Relaxed structures: Cmcm BaPd(010) on Fm-3m YB12(111)

6 cells of BaPd(010) on 5 of YB12(111), with [001] along [1-21]; the film is strained by +0.4% and −0.6% in the plane and +0.3% along its normal. The learned potential PET-MAD placed the film on the substrate, for up to three pairs of terminations. DFT then relaxed up to 6 Å on each side of the interface, with the rest of the substrate held and the rest of the film rigid, and the same atoms of each slab alone.

The interface (180 B, 24 Ba, 24 Pd and 15 Y atoms), relaxed in r2SCAN+rVV10:
243
Lattice="0 9.1706 0 -13.2366 -4.5853 0 0 0 38.4" pbc="T T F"
B -11.385 -2.59 7.665
B -9.791 -2.593 7.662
B -7.942 0.614 7.659
B -2.648 0.615 7.659
B -12.438 1.992 7.662
B -8.738 1.995 7.665
B -7.144 1.992 7.662
B -3.443 1.995 7.665
B -1.849 1.992 7.662
B -10.59 5.2 7.659
B -5.295 5.2 7.659
B 0 5.2 7.659
B -6.091 6.58 7.665
B -4.496 6.578 7.662
B -0.796 6.58 7.665
Y -10.594 0.004 8.174
Y -5.299 0.004 8.174
Y -0.004 0.004 8.174
Y -7.946 4.589 8.174
Y -2.652 4.589 8.174
B -12.37 -2.02 8.873
B -8.808 -2.027 8.873
B -7.075 -2.02 8.873
B -7.945 -0.523 8.869
B -2.651 -0.523 8.869
B -11.456 2.559 8.873
B -9.723 2.565 8.873
B -6.161 2.559 8.873
B -4.428 2.565 8.873
B -0.866 2.559 8.873
B -10.593 4.062 8.869
B -5.298 4.062 8.869
B -0.003 4.062 8.869
B -3.514 7.144 8.873
B -1.781 7.151 8.873
B -12.347 -3.08 10.324
B -11.448 -1.529 10.332
B -9.733 -1.528 10.329
B -6.153 -1.528 10.332
B -4.438 -1.528 10.329
B -12.341 0.019 10.324
B -8.842 0.019 10.324
B -7.046 0.019 10.324
B -3.548 0.019 10.324
B -1.752 0.019 10.324
B -11.484 1.505 10.325
B -9.7 1.506 10.324
B -6.189 1.505 10.325
B -4.405 1.506 10.324
B -0.894 1.505 10.325
B -12.38 3.057 10.329
B -8.8 3.057 10.332
B -7.085 3.057 10.329
B -3.506 3.057 10.332
B -1.791 3.057 10.329
B -11.49 4.605 10.324
B -9.694 4.604 10.324
B -6.195 4.605 10.324
B -4.399 4.604 10.324
B -0.9 4.605 10.324
B -8.836 6.09 10.325
B -7.053 6.091 10.324
B -3.542 6.09 10.325
B -1.758 6.091 10.324
B -0.858 7.642 10.332
B -7.942 -2.557 11.78
B -12.345 -1.011 11.782
B -8.834 -1.012 11.78
B -7.051 -1.011 11.782
B -3.539 -1.012 11.78
B -10.59 2.028 11.78
B -5.295 2.028 11.78
B 0 2.028 11.78
B -11.481 3.574 11.78
B -9.698 3.574 11.782
B -6.187 3.574 11.78
B -4.403 3.574 11.782
B -0.892 3.574 11.78
B -2.648 6.613 11.78
B -1.756 8.159 11.782
Y -10.589 -3.057 12.467
Y -7.942 1.528 12.467
Y -2.647 1.528 12.467
Y -5.295 6.114 12.467
Y 0 6.114 12.467
B -11.484 -0.516 13.168
B -9.695 -0.516 13.168
B -6.189 -0.516 13.168
B -4.4 -0.516 13.168
B -10.589 1.033 13.168
B -5.295 1.033 13.168
B 0 1.033 13.168
B -12.342 4.069 13.168
B -8.836 4.069 13.168
B -7.047 4.069 13.168
B -3.542 4.069 13.168
B -1.753 4.069 13.168
B -7.942 5.618 13.168
B -2.647 5.618 13.168
B -0.894 8.654 13.168
B -12.342 -3.036 14.629
B -8.836 -3.036 14.629
B -11.484 -1.549 14.629
B -9.695 -1.549 14.629
B -6.189 -1.549 14.629
B -12.378 0 14.629
B -8.8 0 14.629
B -7.083 0 14.629
B -3.506 0 14.629
B -1.789 0 14.629
B -11.484 1.549 14.629
B -9.695 1.549 14.629
B -6.189 1.549 14.629
B -4.4 1.549 14.629
B -0.894 1.549 14.629
B -12.342 3.036 14.629
B -8.836 3.036 14.629
B -7.047 3.036 14.629
B -3.542 3.036 14.629
B -1.753 3.036 14.629
B -11.448 4.585 14.629
B -9.731 4.585 14.629
B -6.153 4.585 14.629
B -4.436 4.585 14.629
B -0.858 4.585 14.629
B -7.047 6.134 14.629
B -3.542 6.134 14.629
B -1.753 6.134 14.629
B -4.4 7.621 14.629
B -0.894 7.621 14.629
B -10.586 -1.029 16.048
B -13.223 3.582 16.04
B -7.949 3.584 16.039
B -12.344 -4.048 16.117
B -5.272 -1.036 16.064
B -11.473 0.515 16.099
B -9.703 0.517 16.1
B -6.163 0.524 16.09
B -4.391 0.51 16.14
B -0.88 0.544 16.107
B -2.663 3.549 16.065
B -8.835 5.122 16.116
B -7.06 5.133 16.107
B -3.551 5.091 16.139
B -1.777 5.114 16.09
Y -13.226 -1.58 16.725
Y -7.944 -1.58 16.73
Y -10.585 2.985 16.771
Y -5.275 3.006 16.765
Y -2.661 7.593 16.772
B -13.19 2.527 17.346
B -7.978 2.528 17.346
B -10.588 -2.078 17.372
B -2.695 2.49 17.413
B -5.236 7.076 17.409
B -8.854 1.032 17.548
B -7.01 1.07 17.51
B -0.926 5.657 17.505
B -11.524 -3.537 17.606
B -12.32 1.025 17.554
B -1.691 1.066 17.58
B -9.652 5.633 17.609
B -6.247 5.657 17.578
B -3.568 0.985 17.672
B -4.375 5.56 17.676
B -6.295 -1.937 18.724
B -1.625 2.642 18.717
B -6.959 2.662 18.677
B -0.962 7.248 18.688
B -11.553 -1.911 18.776
B -9.613 -1.914 18.762
B -7.086 -0.306 18.796
B -1.79 -0.302 18.825
B -12.285 2.664 18.802
B -8.873 2.668 18.811
B -6.118 4.297 18.817
B -0.833 4.286 18.78
B -12.35 -0.332 18.918
B -8.806 -0.328 18.908
B -3.579 2.65 18.911
B -11.442 4.26 18.891
B -9.707 4.26 18.898
B -4.352 7.236 18.9
B -3.529 -0.361 19.078
B -11.448 1.145 19.123
B -9.706 1.144 19.125
B -6.184 1.152 19.059
B -4.387 4.222 19.084
B -1.739 5.739 19.061
B -0.89 1.15 19.22
B -7.039 5.742 19.214
B -8.842 5.757 19.24
B -12.304 -3.419 19.252
B -4.437 1.104 19.316
B -3.482 5.693 19.316
Pd -12.934 -3.668 21.319
Ba -10.55 -1.064 21.314
Ba -6.127 -1.073 21.335
Ba -10.569 3.03 21.317
Ba -6.161 3.04 21.322
Ba -1.724 3.519 21.333
Pd -8.204 5.495 21.316
Ba -1.729 7.628 21.333
Pd -3.702 0.966 21.414
Pd -4.158 5.529 21.436
Pd -12.812 0.901 23.271
Pd -8.292 0.894 23.282
Pd -12.766 -1.839 23.442
Pd -8.331 -1.845 23.431
Pd -12.769 3.645 23.517
Pd -8.349 3.638 23.514
Pd -3.927 3.188 23.596
Pd -3.937 7.775 23.626
Ba -1.784 0.926 24.433
Ba -6.086 5.507 24.428
Ba -10.55 -3.626 24.47
Ba -5.851 0.933 24.68
Ba -2.015 5.515 24.682
Ba -10.555 0.974 24.899
Ba -12.757 -1.355 27.106
Ba -8.345 -1.355 27.106
Ba -3.932 -1.355 27.106
Ba -12.757 3.231 27.106
Ba -8.345 3.231 27.106
Ba -3.932 3.231 27.106
Pd -10.545 -3.643 27.945
Pd -10.545 0.942 27.945
Pd -6.133 0.942 27.945
Pd -1.721 0.942 27.945
Pd -6.133 5.527 27.945
Pd -1.721 5.527 27.945
Pd -10.552 -1.349 29.453
Pd -6.14 -1.349 29.453
Pd -10.552 3.236 29.453
Pd -6.14 3.236 29.453
Pd -1.727 3.236 29.453
Pd -1.727 7.821 29.453
Ba -12.754 -3.644 30.432
Ba -12.754 0.942 30.432
Ba -8.342 0.942 30.432
Ba -3.93 0.942 30.432
Ba -8.342 5.527 30.432
Ba -3.93 5.527 30.432

The slab of Fm-3m YB12(111) alone (180 B and 15 Y atoms), relaxed in r2SCAN+rVV10:
195
Lattice="0 9.1706 0 -13.2366 -4.5853 0 0 0 25.6" pbc="T T F"
B -11.385 -2.59 7.066
B -9.791 -2.593 7.063
B -7.942 0.614 7.059
B -2.648 0.615 7.059
B -12.438 1.992 7.063
B -8.738 1.995 7.066
B -7.144 1.992 7.063
B -3.443 1.995 7.066
B -1.849 1.992 7.063
B -10.59 5.2 7.059
B -5.295 5.2 7.059
B 0 5.2 7.059
B -6.091 6.58 7.066
B -4.496 6.578 7.063
B -0.796 6.58 7.066
Y -10.594 0.004 7.575
Y -5.299 0.004 7.575
Y -0.004 0.004 7.575
Y -7.946 4.589 7.575
Y -2.652 4.589 7.575
B -12.37 -2.02 8.274
B -8.808 -2.027 8.274
B -7.075 -2.02 8.274
B -7.945 -0.523 8.269
B -2.651 -0.523 8.269
B -11.456 2.559 8.274
B -9.723 2.565 8.274
B -6.161 2.559 8.274
B -4.428 2.565 8.274
B -0.866 2.559 8.274
B -10.593 4.062 8.269
B -5.298 4.062 8.269
B -0.003 4.062 8.269
B -3.514 7.144 8.274
B -1.781 7.151 8.274
B -12.347 -3.08 9.725
B -11.448 -1.529 9.732
B -9.733 -1.528 9.729
B -6.153 -1.528 9.732
B -4.438 -1.528 9.729
B -12.341 0.019 9.725
B -8.842 0.019 9.725
B -7.046 0.019 9.725
B -3.548 0.019 9.725
B -1.752 0.019 9.725
B -11.484 1.505 9.726
B -9.7 1.506 9.725
B -6.189 1.505 9.726
B -4.405 1.506 9.725
B -0.894 1.505 9.726
B -12.38 3.057 9.729
B -8.8 3.057 9.732
B -7.085 3.057 9.729
B -3.506 3.057 9.732
B -1.791 3.057 9.729
B -11.49 4.605 9.725
B -9.694 4.604 9.725
B -6.195 4.605 9.725
B -4.399 4.604 9.725
B -0.9 4.605 9.725
B -8.836 6.09 9.726
B -7.053 6.091 9.725
B -3.542 6.09 9.726
B -1.758 6.091 9.725
B -0.858 7.642 9.732
B -7.942 -2.557 11.18
B -12.345 -1.011 11.183
B -8.834 -1.012 11.18
B -7.051 -1.011 11.183
B -3.539 -1.012 11.18
B -10.59 2.028 11.18
B -5.295 2.028 11.18
B 0 2.028 11.18
B -11.481 3.574 11.18
B -9.698 3.574 11.183
B -6.187 3.574 11.18
B -4.403 3.574 11.183
B -0.892 3.574 11.18
B -2.648 6.613 11.18
B -1.756 8.159 11.183
Y -10.589 -3.057 11.868
Y -7.942 1.528 11.868
Y -2.647 1.528 11.868
Y -5.295 6.114 11.868
Y 0 6.114 11.868
B -11.484 -0.516 12.569
B -9.695 -0.516 12.569
B -6.189 -0.516 12.569
B -4.4 -0.516 12.569
B -10.589 1.033 12.569
B -5.295 1.033 12.569
B 0 1.033 12.569
B -12.342 4.069 12.569
B -8.836 4.069 12.569
B -7.047 4.069 12.569
B -3.542 4.069 12.569
B -1.753 4.069 12.569
B -7.942 5.618 12.569
B -2.647 5.618 12.569
B -0.894 8.654 12.569
B -12.342 -3.036 14.03
B -8.836 -3.036 14.03
B -11.484 -1.549 14.03
B -9.695 -1.549 14.03
B -6.189 -1.549 14.03
B -12.378 0 14.03
B -8.8 0 14.03
B -7.083 0 14.03
B -3.506 0 14.03
B -1.789 0 14.03
B -11.484 1.549 14.03
B -9.695 1.549 14.03
B -6.189 1.549 14.03
B -4.4 1.549 14.03
B -0.894 1.549 14.03
B -12.342 3.036 14.03
B -8.836 3.036 14.03
B -7.047 3.036 14.03
B -3.542 3.036 14.03
B -1.753 3.036 14.03
B -11.448 4.585 14.03
B -9.731 4.585 14.03
B -6.153 4.585 14.03
B -4.436 4.585 14.03
B -0.858 4.585 14.03
B -7.047 6.134 14.03
B -3.542 6.134 14.03
B -1.753 6.134 14.03
B -4.4 7.621 14.03
B -0.894 7.621 14.03
B -12.337 -4.108 15.47
B -10.583 -1.056 15.527
B -5.271 -1.006 15.465
B -11.482 0.52 15.514
B -9.683 0.517 15.512
B -6.158 0.521 15.466
B -4.361 0.523 15.487
B -0.875 0.543 15.478
B -7.886 3.551 15.481
B -2.668 3.574 15.469
B -8.837 5.055 15.47
B -7.068 5.135 15.471
B -3.583 5.103 15.494
B -1.781 5.107 15.47
B -0.05 8.138 15.483
Y -7.917 -1.487 16.215
Y -10.586 3.031 16.194
Y -5.252 3.037 16.209
Y -0.017 3.092 16.216
Y -2.673 7.636 16.208
B -5.341 7.174 16.849
B -11.419 -3.694 16.862
B -8.776 1.047 16.901
B -6.994 1.04 16.872
B -3.468 1.032 16.889
B -12.384 1.054 16.911
B -1.688 1.134 16.89
B -7.806 2.556 16.904
B -2.593 2.578 16.856
B -9.739 5.469 16.865
B -4.486 5.617 16.913
B -0.933 5.626 16.873
B -6.26 5.751 16.868
B -0.129 7.144 16.904
B -10.581 -2.098 16.982
B -0.52 0.834 18.205
B -7.486 3.752 18.198
B -12.263 4.663 18.213
B -8.885 4.67 18.246
B -7.399 5.431 18.182
B -0.425 8.328 18.231
B -12.153 -2.898 18.35
B -9.01 -2.893 18.326
B -5.893 -1.116 18.264
B -3.546 -0.086 18.35
B -5.913 1.072 18.271
B -2.003 3.444 18.256
B -5.964 4.68 18.332
B -2.001 5.651 18.28
B -11.474 -1.42 18.449
B -9.682 -1.408 18.439
B -12.375 0.022 18.41
B -8.773 0.028 18.413
B -1.931 0.071 18.409
B -11.398 1.543 18.372
B -4.353 1.528 18.419
B -9.742 1.55 18.37
B -12.313 2.881 18.391
B -8.841 2.906 18.4
B -3.583 2.983 18.434
B -4.348 4.498 18.378
B -3.557 6.11 18.433
B -4.318 7.564 18.394
B -7.097 -0.039 18.457
B -0.812 4.538 18.457

The strained slab of Cmcm BaPd(010) alone (24 Ba and 24 Pd atoms), relaxed in r2SCAN+rVV10:
48
Lattice="0 9.1706 0 -13.2366 -4.5853 0 0 0 22.4" pbc="T T F"
Ba -10.506 -1.244 6.596
Ba -6.086 -1.241 6.595
Ba -10.495 3.341 6.599
Ba -6.081 3.343 6.599
Ba -1.672 3.349 6.599
Ba -1.666 7.934 6.596
Pd -12.7 -3.521 7.582
Pd -8.296 1.049 7.584
Pd -12.708 1.056 7.582
Pd -3.879 1.061 7.584
Pd -8.294 5.643 7.584
Pd -3.881 5.639 7.588
Pd -12.705 -1.236 9.101
Pd -8.291 -1.237 9.098
Pd -3.883 -1.234 9.09
Pd -8.288 3.348 9.085
Pd -12.701 3.355 9.089
Pd -3.879 3.351 9.099
Ba -10.498 -3.531 9.92
Ba -10.5 1.056 9.918
Ba -6.088 1.054 9.919
Ba -1.671 1.056 9.921
Ba -6.085 5.642 9.922
Ba -1.669 5.644 9.92
Ba -12.704 -1.24 12.478
Ba -8.292 -1.24 12.478
Ba -3.88 -1.24 12.478
Ba -12.704 3.346 12.478
Ba -8.292 3.346 12.478
Ba -3.88 3.346 12.478
Pd -10.492 -3.528 13.317
Pd -10.492 1.057 13.317
Pd -6.08 1.057 13.317
Pd -1.668 1.057 13.317
Pd -6.08 5.642 13.317
Pd -1.668 5.642 13.317
Pd -10.499 -1.234 14.825
Pd -6.087 -1.234 14.825
Pd -10.499 3.351 14.825
Pd -6.087 3.351 14.825
Pd -1.674 3.351 14.825
Pd -1.674 7.936 14.825
Ba -12.701 -3.529 15.805
Ba -12.701 1.057 15.805
Ba -8.289 1.057 15.805
Ba -3.877 1.057 15.805
Ba -8.289 5.642 15.805
Ba -3.877 5.642 15.805

The interface (180 B, 24 Ba, 24 Pd and 15 Y atoms), relaxed in r2SCAN+rVV10:
243
Lattice="0 9.1706 0 -13.2366 -4.5853 0 0 0 35.84" pbc="T T F"
B -12.61 -3.226 6.525
B -9.099 -0.141 6.525
B -3.804 -0.141 6.525
B -9.963 1.36 6.525
B -4.668 1.36 6.525
B -11.746 4.444 6.525
B -6.452 4.444 6.525
B -1.157 4.444 6.525
B -7.316 5.945 6.525
B -2.021 5.945 6.525
B -11.7 1.399 6.75
B -6.405 1.399 6.75
B -1.11 1.399 6.75
B -9.052 5.984 6.75
B -3.757 5.984 6.75
B -11.723 -1.765 6.819
B -6.428 -1.765 6.819
B -9.915 -1.669 6.76
B -12.684 -0.103 6.812
B -7.39 -0.103 6.812
B -2.095 -0.103 6.812
B -9.076 2.82 6.819
B -3.781 2.82 6.819
B -12.562 2.916 6.76
B -7.268 2.916 6.76
B -1.973 2.916 6.76
B -10.037 4.482 6.812
B -4.742 4.482 6.812
B -1.134 7.405 6.819
B -4.62 7.501 6.76
B -13.189 -2.547 8.133
B -7.894 -2.547 8.133
B -8.797 -0.965 8.138
B -3.502 -0.965 8.138
B -10.541 2.038 8.133
B -5.247 2.038 8.133
B -11.444 3.621 8.138
B -6.149 3.621 8.138
B -0.855 3.621 8.138
B -2.599 6.624 8.133
B -12.35 -1.018 8.253
B -7.056 -1.018 8.253
B -9.703 3.568 8.253
B -4.408 3.568 8.253
B -1.761 8.153 8.253
Y -10.613 -3.07 8.903
Y -7.966 1.516 8.903
Y -2.671 1.516 8.903
Y -5.318 6.101 8.903
Y -0.024 6.101 8.903
B -13.227 -3.548 9.553
B -11.463 -0.506 9.596
B -9.686 -0.498 9.555
B -6.169 -0.506 9.596
B -4.391 -0.498 9.555
B -10.58 1.037 9.553
B -5.285 1.037 9.553
B -12.333 4.088 9.555
B -8.816 4.08 9.596
B -7.039 4.088 9.555
B -3.522 4.08 9.596
B -1.744 4.088 9.555
B -7.933 5.622 9.553
B -2.638 5.622 9.553
B -0.874 8.665 9.596
B -12.342 -3.036 11.024
B -8.836 -3.036 11.024
B -11.484 -1.549 11.024
B -9.695 -1.549 11.024
B -6.189 -1.549 11.024
B -12.378 0 11.024
B -8.8 0 11.024
B -7.083 0 11.024
B -3.506 0 11.024
B -1.789 0 11.024
B -11.484 1.549 11.024
B -9.695 1.549 11.024
B -6.189 1.549 11.024
B -4.4 1.549 11.024
B -0.894 1.549 11.024
B -12.342 3.036 11.024
B -8.836 3.036 11.024
B -7.047 3.036 11.024
B -3.542 3.036 11.024
B -1.753 3.036 11.024
B -11.448 4.585 11.024
B -9.731 4.585 11.024
B -6.153 4.585 11.024
B -4.436 4.585 11.024
B -0.858 4.585 11.024
B -7.047 6.134 11.024
B -3.542 6.134 11.024
B -1.753 6.134 11.024
B -4.4 7.621 11.024
B -0.894 7.621 11.024
B -12.342 -4.069 12.485
B -10.589 -1.033 12.485
B -5.295 -1.033 12.485
B -11.484 0.516 12.485
B -9.695 0.516 12.485
B -6.189 0.516 12.485
B -4.4 0.516 12.485
B -0.894 0.516 12.485
B -7.942 3.552 12.485
B -2.647 3.552 12.485
B -8.836 5.102 12.485
B -7.047 5.102 12.485
B -3.542 5.102 12.485
B -1.753 5.102 12.485
B 0 8.138 12.485
Y -7.942 -1.528 13.186
Y -10.589 3.057 13.186
Y -5.295 3.057 13.186
Y 0 3.057 13.186
Y -2.647 7.642 13.186
B -11.479 -3.581 13.885
B -10.601 -2.021 13.878
B -12.349 1.004 13.883
B -8.838 1.01 13.871
B -7.052 1.006 13.877
B -3.537 1.004 13.877
B -1.75 1.012 13.872
B -13.225 2.562 13.876
B -7.943 2.562 13.87
B -2.647 2.562 13.868
B -9.688 5.603 13.88
B -6.19 5.604 13.882
B -4.4 5.606 13.881
B -0.901 5.599 13.88
B -5.295 7.159 13.894
B -12.364 -3.051 15.349
B -9.692 -1.503 15.319
B -8.834 -0.013 15.338
B -1.747 -0.014 15.338
B -11.453 1.533 15.345
B -9.736 1.531 15.315
B -6.15 1.536 15.32
B -4.43 1.538 15.318
B -0.844 1.529 15.319
B -8.833 3.092 15.322
B -7.058 3.079 15.337
B -3.53 3.083 15.329
B -1.755 3.085 15.327
B -6.189 4.565 15.329
B -4.392 4.565 15.33
B -8.783 6.113 15.332
B -1.798 6.111 15.33
B -0.895 7.672 15.312
B -11.47 -1.499 15.361
B -6.183 -1.485 15.363
B -4.402 -1.49 15.365
B -12.338 -0.018 15.357
B -7.041 -0.005 15.363
B -3.538 -0.004 15.361
B -12.356 3.081 15.363
B -11.48 4.565 15.352
B -9.688 4.58 15.36
B -0.892 4.575 15.355
B -7.065 6.116 15.37
B -3.517 6.115 15.373
B -8.809 2.028 16.75
B -0.849 6.615 16.75
B -9.721 -2.564 16.756
B -11.462 -2.54 16.827
B -13.231 0.512 16.825
B -7.963 0.51 16.813
B -2.616 0.512 16.812
B -12.348 2.032 16.821
B -7.069 2.005 16.771
B -3.496 2.013 16.765
B -1.757 2.023 16.755
B -10.6 5.1 16.825
B -5.289 5.144 16.768
B -6.16 6.658 16.839
B -4.411 6.656 16.843
Y -10.622 0.003 17.416
Y -2.666 4.547 17.436
Y -13.199 4.589 17.41
Y -7.922 4.554 17.438
Y -5.292 0.008 17.451
B -8.704 -1.939 17.877
B -9.843 2.637 17.869
B -0.722 2.63 17.876
B -5.294 3.934 17.889
B -1.869 7.258 17.854
B -6.097 2.558 18.011
B -4.475 2.567 17.997
B -7.109 -1.971 18.141
B -3.461 7.208 18.14
B -12.358 -1.995 18.177
B -13.197 -0.554 18.157
B -7.961 -0.527 18.155
B -2.618 -0.508 18.168
B -11.442 2.566 18.156
B -10.621 4.027 18.15
Ba -5.277 5.772 20.01
Ba -9.986 -3.002 20.108
Pd -12.053 -0.798 20.117
Pd -11.693 3.612 20.11
Ba -0.689 6.169 20.076
Pd -7.137 -1.018 20.158
Pd -3.416 -0.995 20.172
Ba -9.002 1.532 20.27
Ba -1.394 1.532 20.361
Ba -5.224 1.647 20.79
Pd -2.984 4.095 21.335
Pd -7.548 4.107 21.362
Pd -11.692 1.586 22.151
Pd -7.505 -2.566 22.403
Pd -3.026 6.605 22.407
Pd -12.017 -2.736 22.484
Pd -3.029 1.848 23.03
Pd -7.454 1.858 23.019
Ba -9.661 -0.595 23.406
Ba -9.834 4.039 23.403
Ba -0.709 4.102 23.438
Ba -0.812 8.563 23.408
Ba -5.256 -0.634 23.509
Ba -5.256 4.213 23.622
Ba -11.868 -2.83 26.098
Ba -11.868 1.756 26.098
Ba -7.456 1.756 26.098
Ba -3.044 1.756 26.098
Ba -7.456 6.341 26.098
Ba -3.044 6.341 26.098
Pd -9.656 -0.533 26.937
Pd -5.244 -0.533 26.937
Pd -9.656 4.052 26.937
Pd -5.244 4.052 26.937
Pd -0.832 4.052 26.937
Pd -0.832 8.637 26.937
Pd -9.663 -2.824 28.445
Pd -9.663 1.761 28.445
Pd -5.251 1.761 28.445
Pd -0.839 1.761 28.445
Pd -5.251 6.346 28.445
Pd -0.839 6.346 28.445
Ba -11.866 -0.534 29.425
Ba -7.454 -0.534 29.425
Ba -3.041 -0.534 29.425
Ba -11.866 4.052 29.425
Ba -7.454 4.052 29.425
Ba -3.041 4.052 29.425
